Relaxed crystal structures

CoO2 (P-3c1), relaxed in r2SCAN+U+rVV10:
{"group": "P-3c1", "cell": {"a": 7.414, "c": 9.075}, "sites": [["Co", "2b", 0, 0, 0], ["Co", "12g", 0.1426, 0.4287, -0.0002], ["O", "4d", "1/3", "2/3", 0.1028], ["O", "12g", 0.1898, 0.2388, 0.1023], ["O", "12g", 0.4762, 0.0957, 0.103]]}

CoO2 (P-31m), relaxed in r2SCAN+U+rVV10:
{"group": "P-31m", "cell": {"a": 5.544, "c": 7.464}, "sites": [["Co", "4h", "1/3", "2/3", 0.2344], ["O", "2c", "1/3", "2/3", 0], ["O", "6k", 0.4187, 0, 0.3083]]}
